Relaxed structures: amorphous Ge25S50Te25

A learned potential made each cell by melting and quenching, and DFT then relaxed it at 0 K.

A cell of the glass, with its volume free (Ge25S50Te25), relaxed in r2SCAN+rVV10:
100
Lattice="14.3606 0 0 0 14.3606 0 0 0 14.3606" pbc="T T T"
Te 10.188 8.979 0.498
S 13.882 4.824 0.588
S 5.376 8.069 0.567
Te 0.599 0.092 0.671
Ge 12.135 6.143 0.964
S 8.232 11.733 0.983
S 6.89 3.321 1.09
S 10.345 4.815 1.069
S 1.706 7.608 1.076
Ge 6.324 1.18 1.389
S 4.145 1.049 1.858
Te 1.955 11.352 1.934
S 3.832 5.209 2.314
Ge 5.023 7.079 2.542
S 5.215 12.083 2.601
Ge 5.83 4.304 2.789
Ge 2.235 8.943 2.817
Ge 7.34 12.602 2.844
Te 13.487 0.485 2.932
Ge 11.125 8.812 2.947
S 7.702 0.44 2.956
S 12.439 6.97 2.995
Te 11.297 13.14 3.043
S 6.943 6.194 3.213
S 2.02 2.599 3.821
S 4.182 8.596 3.916
Te 12.705 10.739 3.885
Ge 4.09 1.696 3.995
S 9.207 8.433 4.099
S 2.144 12.286 4.148
S 9.714 4.79 4.4
S 8.515 11.764 4.48
S 5.697 3.092 4.628
Ge 4.366 12.523 4.612
S 13.017 3.474 4.744
Te 0.485 8.415 4.718
S 1.975 4.204 5.091
Ge 9.725 6.757 5.488
S 4.468 0.173 5.58
S 9.747 1.656 5.694
Ge 11.012 3.526 5.696
Te 11.179 14.129 5.968
S 11.729 7.492 6.156
S 5.335 11.339 6.195
Ge 0.192 3.683 6.382
Ge 7.39 12.646 6.44
Te 1.633 10.179 6.57
Te 4.351 6.56 6.718
Te 6.638 8.28 6.849
S 8.339 6.61 7.233
Te 8.966 10.451 7.197
Te 0.586 13.823 7.166
S 0.164 5.625 7.531
Ge 12.349 6.064 7.736
S 11.145 4.197 7.811
S 5.868 3.361 8.193
Te 0.678 1.984 8.263
Ge 4.841 5.252 8.856
Te 1.277 8.824 8.924
Te 10.767 13.861 8.973
Te 12.9 9.305 9.118
Te 13.467 12.843 9.35
S 4.195 0.614 9.544
S 9.488 10.187 9.567
S 2.869 4.49 9.684
S 12.093 7.109 9.687
Te 5.337 10.861 9.676
S 7.717 0.77 10.018
Ge 5.859 2.057 10.008
S 8.831 4.222 9.963
S 11.264 1.612 10.067
S 6.05 6.489 10.282
Te 1.874 12.051 10.69
Ge 9.229 2.205 10.808
Ge 7.658 10.544 10.767
Te 2.451 0.435 11.216
Ge 7.176 4.877 11.311
Ge 2.174 5.159 11.675
S 11.704 4.736 11.814
S 5.77 3.209 11.907
S 0.528 6.686 11.893
Te 12.229 11.317 11.991
S 8.296 12.338 11.962
S 0.822 3.376 12.055
Ge 5.098 9.998 12.099
S 3.226 8.778 12.193
S 7.105 9.023 12.344
Ge 13.736 4.917 12.745
Te 0.45 10.833 12.762
Te 13.305 0.898 12.973
S 8.225 5.818 13.03
S 9.315 2.309 13.059
Ge 9.985 4.429 13.275
S 3.688 5.379 13.289
Te 11.302 13.496 13.474
S 4.848 11.636 13.595
S 6.568 0.349 13.696
Ge 6.909 12.499 13.706
S 12.091 7.869 13.901
Ge 3.454 7.487 14.01

A cell of the glass, with its volume free (Ge25S50Te25), relaxed in r2SCAN+rVV10:
100
Lattice="14.4013 0 0 0 14.4013 0 0 0 14.4013" pbc="T T T"
S 0.587 11.566 0.123
Ge 13.928 9.591 0.286
S 2.718 14.278 0.491
Ge 13.73 4.355 0.608
Ge 4.976 14.088 0.654
S 12.479 6.205 0.763
Te 9.534 3.318 0.871
Ge 1.767 6.608 0.935
Te 12.27 0.06 1.01
S 3.97 6.755 1.212
S 5.888 12.222 1.558
S 3.016 10.029 2.034
Te 9.503 5.712 2.133
Te 5.714 1.682 2.159
S 13.148 9.321 2.376
S 13.806 3.142 2.503
Te 9.968 11.264 2.505
Ge 13.331 7.114 2.608
Ge 4.16 8.292 2.856
Te 8.134 0.657 3.046
Te 6.925 5.889 3.017
S 1.01 6.552 3.006
Te 6.734 8.658 2.951
S 3.307 13.471 3.513
Ge 2.943 11.301 3.865
Te 10.867 13.321 3.933
Ge 12.899 4.126 4.303
S 12.301 6.323 4.415
Te 10.084 9.151 4.404
S 0.837 11.157 4.549
S 7.207 13.371 4.594
S 11.047 2.916 4.66
S 3.501 7.382 4.819
S 13.867 0.295 5.21
S 4.591 10.774 5.271
S 2.797 1.94 5.57
Ge 3.579 14.228 5.611
S 0.05 4.048 5.918
S 6.132 4.025 5.992
Ge 0.658 1.898 6.227
Te 6.098 0.215 6.268
Ge 3.702 9.019 6.345
S 9.535 5.691 6.52
S 6.918 7.713 6.569
Ge 10.293 3.604 6.665
Te 10.603 10.372 6.722
Ge 1.271 11.5 6.692
Ge 7.371 5.596 7.045
S 2.72 13.076 7.322
Ge 13.43 14.067 7.331
S 8.845 2.106 7.464
S 1.842 9.516 7.506
S 3.16 4.971 7.614
Te 7.994 10.673 7.746
S 13.784 11.905 7.779
S 11.271 13.941 7.872
Ge 5.115 3.951 7.994
S 11.861 3.344 8.239
S 0.295 1.191 8.343
Te 5.242 8.362 8.32
S 12.78 7.099 8.386
Ge 10.657 1.521 8.69
S 4.763 2.003 9.021
Te 7.79 13.106 8.964
S 6.693 5.088 9.114
Ge 2.413 5.269 9.689
S 0.434 4.263 9.976
Ge 14.118 6.38 10.032
S 1.734 7.351 10.057
Ge 11.483 7.729 10.122
S 11.199 9.97 10.112
Te 9.106 6.815 10.37
Te 4.447 10.559 10.537
S 10.42 1.48 10.899
Ge 4.507 2.836 11.139
Te 6.935 9.218 11.128
S 0.28 10.121 11.091
S 4.036 5.025 11.178
S 8.757 12.519 11.15
S 12.596 12.955 11.395
S 1.786 13.186 11.446
Ge 12.605 10.732 11.636
S 12.788 6.893 11.74
Ge 10.511 13.77 11.673
S 2.561 2.009 11.859
Ge 1.581 11.249 12.536
Ge 3.112 0.036 12.714
Te 9.557 5.191 12.799
S 3.543 10.254 12.802
S 5.325 14.005 12.776
Te 6.361 2.649 12.933
Te 6.854 5.35 13.159
Te 13.716 1.195 13.336
S 12.734 3.387 13.287
S 11.982 9.824 13.585
S 0.89 8.033 13.839
Te 6.663 8.885 13.871
Te 9.804 14.28 14.149
S 1.454 4.642 14.339
Te 7.474 11.512 14.318

A cell of the glass, with its volume free (Ge25S50Te25), relaxed in r2SCAN+rVV10:
100
Lattice="14.5558 0 0 0 14.5558 0 0 0 14.5558" pbc="T T T"
Te 4.012 10.057 0.147
Te 2.307 12.148 0.103
S 5.454 6.412 0.336
S 4.827 2.676 0.756
Te 12.892 12.816 0.885
Te 6.263 13.38 0.897
S 0.341 1.317 1.315
Ge 14.407 6.001 1.327
S 9.044 2.352 1.551
S 12.53 4.876 1.657
S 3.382 13.739 1.693
S 8.122 4.135 1.981
S 1.599 4.876 2.149
S 6.71 11.369 2.133
S 14.536 8.03 2.241
Ge 6.078 3.359 2.476
Te 3.627 8.714 2.63
Ge 1.708 0.196 2.722
S 9.44 13.769 2.656
Ge 0.786 2.93 2.819
Ge 8.5 1.129 3.342
S 11.108 7.88 3.257
S 4.873 4.936 3.52
S 7.86 6.944 3.498
Ge 8.168 12.195 3.615
S 6.31 1.491 3.682
S 2.63 2.01 3.708
Te 2.079 10.595 3.761
Ge 12.594 4.604 3.885
Ge 13.218 7.918 4.039
S 9.368 10.435 4.231
S 13.709 2.757 4.366
S 10.45 4.37 4.382
Ge 9.824 6.53 4.481
Te 0.472 13.608 4.7
Ge 6.352 5.968 4.865
S 13.598 6.083 5.228
S 9.452 1.577 5.336
S 7.123 13.198 5.314
Te 13.899 10.015 5.405
Te 2.908 13.045 5.838
Te 2.593 6.808 5.922
S 7.09 4.251 6.105
S 10.847 13.043 6.228
Ge 8.929 14.172 6.226
Te 5.154 7.785 6.285
Ge 10.042 10.981 6.311
Te 2.976 4.028 6.596
S 9.58 6.998 6.639
Te 4.151 1.156 6.741
Te 11.846 9.44 7.26
Ge 8.63 5.132 7.427
S 8.309 10.584 7.701
S 13.55 3.492 7.937
S 9.965 3.435 8.053
Te 1.221 11.65 8.078
S 5.384 12.411 8.331
S 8.353 14.469 8.347
Te 0.476 1.644 8.542
Te 0.848 7.919 8.467
Ge 7.589 12.406 8.75
Te 5.363 2.121 9.006
Te 3.61 4.228 9.291
S 8.252 5.914 9.505
S 11.863 6.145 9.703
Ge 13.618 4.768 9.76
Ge 10.125 4.725 9.869
S 11.472 0.945 10.006
S 0.874 6.1 10.031
Te 2.021 13.459 9.955
Te 14.166 10.042 10.053
Ge 4.371 12.404 10.331
Ge 13.56 1.5 10.679
Te 3.946 9.857 10.734
S 8.014 11.854 10.865
S 8.035 1.163 11.3
S 13.736 3.524 11.618
Ge 10.192 1.648 11.689
S 10.833 8.89 11.66
S 11.29 12.538 11.768
S 10.145 3.873 11.918
S 5.151 13.811 11.919
Ge 7.391 13.67 12.008
Te 1.588 10.039 12.137
S 7.151 8.172 12.161
S 14.284 0.095 12.275
S 6.735 4.347 12.585
S 3.047 4.413 12.814
Ge 11.153 10.664 12.987
Ge 9.148 8.522 13.093
Ge 12.363 13.929 13.158
Te 2.323 6.69 13.376
Ge 7.178 6.345 13.456
S 11.06 1.108 13.678
S 14.542 6.307 13.662
Ge 4.956 4.425 13.953
S 8.21 13.646 14.073
S 9.223 6.644 14.311
S 9.329 10.405 14.269
Te 13.3 10.335 14.37

A cell of the glass, with its volume free (Ge25S50Te25), relaxed in r2SCAN+rVV10:
100
Lattice="14.5004 0 0 0 14.5004 0 0 0 14.5004" pbc="T T T"
S 8.622 2.252 0.173
Ge 7.043 0.642 0.288
Te 1.108 1.049 0.371
S 3.33 8.622 0.768
S 4.934 11.909 0.752
Te 2.512 12.195 1.044
S 6.874 7.539 1.34
Ge 13.571 9.77 1.51
S 10.398 13.789 1.549
S 14.083 6.048 1.604
S 13.201 11.95 1.55
Ge 10.029 1.486 1.729
S 12.051 2.484 1.723
S 11.599 8.745 1.814
Ge 4.845 7.71 2.175
S 6.97 0.158 2.482
S 3.703 5.763 2.525
Ge 5.8 12.762 2.641
Ge 12.332 6.87 2.742
S 10.486 5.61 2.804
S 0.722 9.33 2.944
S 7.501 11.466 3.355
Ge 11.193 3.578 3.475
S 4.809 2.53 3.718
S 0.376 2.158 3.775
S 9.413 2.243 3.75
Ge 13.231 12.217 3.768
S 3.946 13 3.845
Ge 4.883 4.724 4.065
S 7.016 5.37 4.131
S 4.817 8.869 4.116
S 8.628 8.249 4.34
S 12.107 14.056 4.287
S 0.783 12.908 4.365
Ge 6.883 9.657 4.492
Ge 14.168 0.284 4.796
Ge 14 9.059 4.771
S 13.096 7.032 4.854
S 12.351 10.541 4.928
S 12.113 3.933 5.498
Ge 5.524 1.815 5.737
Ge 14.156 3.019 5.712
S 6.623 14.339 5.799
Ge 4.522 13.592 5.952
S 4.323 5.317 6.167
Ge 6.543 5.133 6.291
S 1.128 9.313 6.288
Ge 8.487 8.183 6.566
S 3.631 1.006 6.701
S 1.149 4.29 6.748
S 7.112 9.94 6.762
S 14.142 1.079 6.862
S 6.951 3.023 6.949
S 3.818 11.735 6.919
S 10.589 7.826 7.342
S 7.687 6.384 7.693
S 14.104 12.414 7.747
Te 0.006 6.115 7.843
S 10.726 11.286 7.899
Ge 0.289 10.313 8.104
Ge 11.221 9.35 8.81
S 11.403 0.089 8.975
Ge 12.232 12.534 8.968
Te 12.434 4.722 9.053
Ge 3.301 12.141 9.079
S 13.41 8.893 9.184
S 2.054 10.27 9.491
S 2.111 13.956 9.519
Te 9.092 3.476 9.643
Te 4.607 2.464 9.891
Te 13.728 2.423 10.04
Te 6.342 9.59 10.044
Te 7.712 1.2 10.285
Te 5.404 12.228 10.586
Te 5.042 6.283 10.661
S 9.011 12.28 10.668
Ge 9.889 14.349 10.672
S 10.308 8.99 10.828
S 12.68 11.789 11.021
Te 1.435 3.353 11.272
Te 3.556 0.232 11.435
Te 2.722 7.569 11.467
Ge 10.619 11.07 11.582
Te 13.205 6.171 11.878
Te 9.066 4.997 11.951
Te 4.902 3.8 12.316
S 10.999 0.208 12.62
Te 6.652 9.552 12.777
Te 1.997 12.287 12.807
Te 11.461 4.405 13.123
Te 14.268 13.943 13.071
Te 6.27 6.874 13.458
S 7.642 13.333 13.595
Te 0.407 3.516 13.839
S 10.517 11.172 13.792
Ge 9.844 13.326 13.946
Te 2.611 6.609 14.04
S 14.319 9.347 13.983
Te 4.674 1.372 14.147
Ge 14.342 7.079 14.094

A cell of the glass, with its volume free (Ge25S50Te25), relaxed in r2SCAN+rVV10:
100
Lattice="14.5558 0 0 0 14.5558 0 0 0 14.5558" pbc="T T T"
Te 12.509 12.524 0.102
S 11.404 6.817 0.239
S 10.024 3.706 0.276
S 13.698 3.697 0.304
S 6.662 5.169 0.338
Ge 4.545 5.67 0.835
Ge 8.397 10.279 0.98
Te 13.53 10.251 1.05
Te 6.174 11.648 1.126
Ge 11.848 3.312 1.477
S 8.331 8.099 1.522
S 3.47 4.006 1.871
S 12.073 1.165 2.063
S 1.595 12.079 2.136
Te 4.616 0.084 2.336
S 4.305 7.225 2.434
S 9.753 10.922 2.664
S 0.816 6.395 2.806
Te 1.955 14.369 2.871
Te 8.842 13.146 2.96
S 11.688 4.737 3.167
Ge 2.888 5.679 3.265
S 8.947 2.105 3.48
S 0.362 2.904 3.474
Te 5.625 10.533 3.568
S 12.733 8.136 3.876
Ge 10.94 1.168 3.976
Te 1.758 10.55 3.982
Ge 13.096 3.682 4.54
S 10.613 13.631 4.643
Ge 14.321 6.805 4.724
Ge 13.992 9.721 4.887
Te 6.362 12.828 4.976
Te 1.939 2.517 5.228
Ge 8.256 2.616 5.54
S 6.144 3.375 5.471
S 11.993 2.124 5.682
Te 2.995 5.047 5.761
S 12.505 11.001 6.02
S 13.671 5.147 6.08
S 0.67 8.267 6.161
S 4.221 12.917 6.256
S 9.12 4.515 6.418
S 8.433 8.478 6.501
Te 8.19 0.438 7.001
S 4.936 9.587 7.009
Ge 6.995 4.626 7.139
S 5.646 6.391 7.439
S 11.866 7.621 7.494
Te 12.087 13.651 7.655
Ge 6.64 8.367 7.792
S 4.146 1.281 7.924
Ge 12.238 9.791 7.905
Ge 5.028 11.681 7.874
Ge 9.832 8.138 8.22
S 7.11 12.212 8.539
Ge 6.315 1.464 8.563
Te 3.094 3.256 8.82
Te 0.057 13.983 8.94
S 10.327 10.177 9.022
S 14.041 10.392 9.018
Te 11.174 1.302 9.093
S 6.917 3.537 9.108
Te 2.596 7.818 9.125
S 9.198 6.285 9.362
Te 13.872 2.029 9.451
S 3.975 12.219 9.791
S 7.056 9.038 9.914
Te 0.325 6.739 10.118
Ge 6.003 12.978 10.348
S 6.407 0.585 10.657
Ge 7.653 7.061 10.787
Ge 14.085 9.115 10.88
S 9.817 13.229 11.012
S 5.843 5.769 11.088
S 3.55 8.756 11.135
Te 3.05 3.01 11.534
S 9.072 2.475 11.693
Te 1.344 0.807 11.888
S 12.068 4.735 11.861
S 12.067 9.069 11.88
Te 13.863 12.718 12.129
Te 1.143 10.718 12.241
S 6.476 11.811 12.176
Ge 4.636 7.199 12.303
Ge 9.838 0.455 12.351
S 8.898 7.007 12.627
Ge 8.581 12.36 12.695
Ge 10.868 3.137 12.832
Te 3.395 13.687 12.916
S 11.877 1.133 12.99
S 9.39 10.451 13.525
S 3.275 5.982 13.574
S 14.524 7.039 13.654
S 5.759 8.569 13.668
Ge 12.924 5.517 13.814
Ge 12.752 8.433 13.941
S 8.636 14.153 14.032
Te 4.709 1.077 14.285
Ge 7.397 7.198 14.274

A cell of the glass, with its volume free (Ge25S50Te25), relaxed in r2SCAN+rVV10:
100
Lattice="14.3827 0 0 0 14.3827 0 0 0 14.3827" pbc="T T T"
Ge 6.593 6.58 0.144
S 12.293 3.03 0.203
Te 11.954 12.804 0.465
S 1.116 1.43 0.653
Te 9.968 3.436 0.773
S 2.418 4.7 0.837
S 6.352 4.499 0.911
S 10.004 5.831 0.888
Ge 2.993 2.468 1.032
S 11.945 8.93 1.449
S 5.08 13.452 1.71
S 7.575 7.683 1.807
Ge 6.235 9.489 1.751
Te 10.104 14.287 1.856
Ge 12.51 10.967 2.209
S 0.362 11.328 2.297
Te 3.75 9.047 2.389
S 13.44 5.728 2.53
S 3.944 2.371 3.149
Ge 5.431 0.693 3.22
S 7.471 1.705 3.161
Ge 12.549 7.656 3.156
S 7.182 10.864 3.236
Ge 5.314 12.082 3.494
S 2.334 13.8 3.826
S 13.308 0.063 3.955
Ge 0.402 12.739 4.015
S 11.505 3.398 4.225
S 14.28 8.504 4.249
S 3.753 10.685 4.207
S 0.784 3.42 4.266
S 10.678 7.389 4.343
S 11.609 11.18 4.251
Ge 13.315 4.651 4.466
S 5.595 13.684 5.025
Ge 0.141 1.485 5.207
Ge 8.141 2.081 5.29
S 8.306 4.32 5.252
Ge 13.225 10.082 5.386
S 9.965 0.786 5.584
S 6.641 7.464 5.883
Te 2.287 0.326 6.049
S 0.384 11.588 5.975
S 2.864 7.672 6.069
Ge 11.363 2.434 6.212
Ge 11.589 7.187 6.344
Te 4.269 4.241 6.358
S 13.278 5.711 6.435
Ge 4.757 6.728 6.832
Te 6.671 9.684 6.821
S 6.837 1.418 6.977
S 13.367 1.962 7.044
S 12.367 9.125 7.207
Ge 9.048 4.819 7.31
Te 9.643 11.864 7.547
S 9.813 6.889 7.681
Te 12.128 12.858 7.948
Ge 6.003 3.263 7.955
S 10.581 3.41 8.053
Ge 2.421 7.698 8.26
Te 2.961 11.244 8.649
S 7.407 4.755 8.847
S 1.322 5.825 8.777
S 1.291 9.518 8.885
S 4.526 7.357 8.994
Te 7.23 9.215 9.468
S 4.952 2.192 9.62
Te 0.732 13.688 9.555
Te 8.645 0.275 9.687
Te 9.85 10.143 9.703
Te 12.197 0.644 9.754
Te 6.277 12.161 10.435
S 13.314 7.572 10.522
Ge 6.628 1.359 10.89
Ge 0.61 6.123 10.862
Te 3.759 11.098 11.249
Te 0.042 3.663 11.434
Te 2.277 0.35 11.478
Te 0.089 11.431 11.674
S 10.677 4.897 11.769
Te 10.365 0.097 11.874
S 4.448 4.61 11.995
S 5.734 14.03 12.014
S 2.033 7.185 12.238
S 7.511 2.834 12.327
S 7.61 6.643 12.531
Ge 12.815 8.118 12.63
S 10.568 8.482 12.663
Ge 12.542 4.529 12.949
Ge 9.762 6.428 13.116
Ge 5.704 3.454 13.429
Ge 3.275 5.765 13.457
S 13.98 9.792 13.511
Te 6.25 10.414 13.693
Te 1.096 13.552 13.695
Te 8.777 11.392 13.782
S 13.323 6.392 13.94
S 4.585 1.645 14.064
S 4.577 7.505 14.15
Te 8.176 14.056 14.196
